Relaxed structures: In0.125Ga0.875As0.1875Sb0.8125/In0.25Al0.375Ga0.375As0.25Sb0.75 on GaSb(001)

Each layer is strained to the substrate's lattice, and an alloy is one quasirandom cell.

A superlattice of the two layers (Al9As10Ga29In10Sb38), relaxed in r2SCAN:
96
Lattice="8.6394 0 0 0 8.6394 0 0 0 36.5061" pbc="T T T"
In 8.616 8.622 0.731
Ga 4.335 0.116 0.783
Ga 4.328 4.212 0.794
Ga 8.617 4.31 0.758
Sb 2.214 0.086 2.334
Sb 2.126 4.253 2.267
Sb 6.504 4.29 2.343
Sb 6.424 0.031 2.412
Ga 2.046 2.183 3.892
Ga 6.579 2.177 3.931
In 2.102 6.471 3.93
Ga 6.53 6.466 3.892
As 0 2.164 5.338
Sb 4.306 2.175 5.326
As 8.534 6.485 5.371
Sb 4.414 6.474 5.474
Ga 8.615 0.007 6.708
Ga 8.615 4.321 6.702
Ga 4.329 0.057 6.894
Ga 4.329 4.27 6.888
Sb 2.108 0.018 8.316
Sb 6.524 0.037 8.342
Sb 2.121 4.313 8.291
Sb 6.511 4.291 8.317
Ga 2.167 6.47 9.802
Ga 6.481 6.469 9.8
Ga 2.069 2.182 9.867
Ga 6.584 2.18 9.878
As 8.635 2.249 11.245
Sb 4.345 2.156 11.337
Sb 0.005 6.395 11.279
Sb 4.327 6.484 11.364
Ga 8.631 4.204 12.745
In 8.629 0.111 12.76
Ga 4.359 0.018 12.911
Ga 4.353 4.3 12.888
Sb 2.117 4.204 14.295
Sb 2.205 0.113 14.403
Sb 6.551 4.306 14.387
Sb 6.469 8.638 14.497
In 2.035 6.449 15.918
Ga 2.083 2.191 15.988
Ga 6.571 2.183 15.966
Ga 6.609 6.445 15.986
Sb 4.339 2.201 17.418
As 8.633 2.177 17.382
Sb 4.382 6.436 17.427
As 8.577 6.469 17.506
Ga 8.635 0.047 18.766
Al 8.636 4.283 18.798
Ga 4.324 8.634 18.852
Al 4.324 4.321 18.999
Sb 2.148 0.088 20.328
Sb 6.497 8.603 20.311
Sb 2.117 4.203 20.446
Sb 6.529 4.38 20.425
Ga 6.532 6.537 21.919
In 6.411 2.125 22.036
In 2.11 6.512 22.001
Al 2.26 2.095 22.08
Sb 4.447 6.57 23.506
Sb 0.064 2.064 23.587
As 4.268 2.051 23.558
Sb 8.508 6.573 23.639
Ga 4.419 0.067 25.062
In 4.407 4.239 25.058
Ga 8.517 0.036 25.214
In 8.522 4.287 25.225
Sb 2.19 0.027 26.557
As 6.429 0.047 26.586
Sb 2.198 4.289 26.749
As 6.413 4.284 26.771
Al 6.379 2.122 28.036
Ga 6.449 6.527 27.977
Al 2.169 6.533 28.098
Al 2.275 2.101 28.219
As 4.384 2.109 29.536
Sb 8.591 2.121 29.555
Sb 4.342 6.517 29.558
Sb 8.608 6.508 29.573
Al 4.355 4.197 30.9
Ga 4.364 0.093 31.014
Ga 8.62 0.017 31.135
Al 8.623 4.292 31.085
Sb 2.242 4.179 32.497
Sb 6.412 4.366 32.542
Sb 2.218 0.12 32.568
Sb 6.444 8.587 32.622
In 2.231 6.446 34.102
Ga 6.392 6.447 34.147
Al 2.316 2.181 34.256
In 6.35 2.186 34.255
Sb 8.552 6.37 35.637
Sb 0.086 2.25 35.676
As 4.248 2.169 35.844
Sb 4.389 6.477 35.86
